Relaxed surfaces of ZnO (Pnma)

Miller indices refer to the conventional cell with roughly a = 11.2 Å, b = 3.3 Å, c = 5.3 Å. A slab's termination, or an adsorbate's site, needn't be the most stable one. Unless it was free, the lattice is the bulk crystal's, which may come from another functional.

A (001) slab (24 O and 24 Zn atoms), relaxed in r2SCAN+rVV10:
48
Lattice="3.2953 0 0 0 11.3858 0 0 0 27.2306" pbc="T T F"
O 0.824 8.99 7.219
Zn 2.471 2.336 7.462
O 2.471 0.472 7.604
O 0.824 3.309 7.577
Zn 0.824 5.277 7.584
O 2.471 6.145 7.564
Zn 2.471 8.113 7.58
Zn 0.824 10.808 7.611
Zn 0.824 3.315 9.695
O 2.471 8.113 9.69
Zn 2.471 0.439 9.821
O 0.824 10.894 9.884
O 0.824 5.195 9.999
Zn 2.471 6.231 9.968
O 2.471 2.375 10.066
Zn 0.824 8.974 10.169
Zn 2.471 2.379 12.115
Zn 0.824 5.223 12.203
O 2.471 6.187 12.233
O 0.824 8.986 12.201
O 2.471 0.498 12.497
O 0.824 3.318 12.545
Zn 0.824 10.884 12.509
Zn 2.471 8.066 12.663
Zn 0.824 3.32 14.568
Zn 2.471 0.502 14.722
O 2.471 8.068 14.685
O 0.824 10.888 14.733
O 2.471 2.4 15.03
O 0.824 5.199 14.998
Zn 2.471 6.163 15.028
Zn 0.824 9.007 15.115
Zn 2.471 2.411 17.061
O 2.471 6.19 17.232
O 0.824 9.011 17.165
O 2.471 0.492 17.347
Zn 0.824 5.154 17.263
Zn 0.824 10.947 17.41
O 0.824 3.273 17.54
Zn 2.471 8.071 17.536
Zn 2.471 0.578 19.62
Zn 2.471 6.109 19.647
O 0.824 10.914 19.627
Zn 0.824 3.273 19.651
O 0.824 5.241 19.666
O 2.471 8.076 19.654
Zn 0.824 9.05 19.768
O 2.471 2.396 20.012
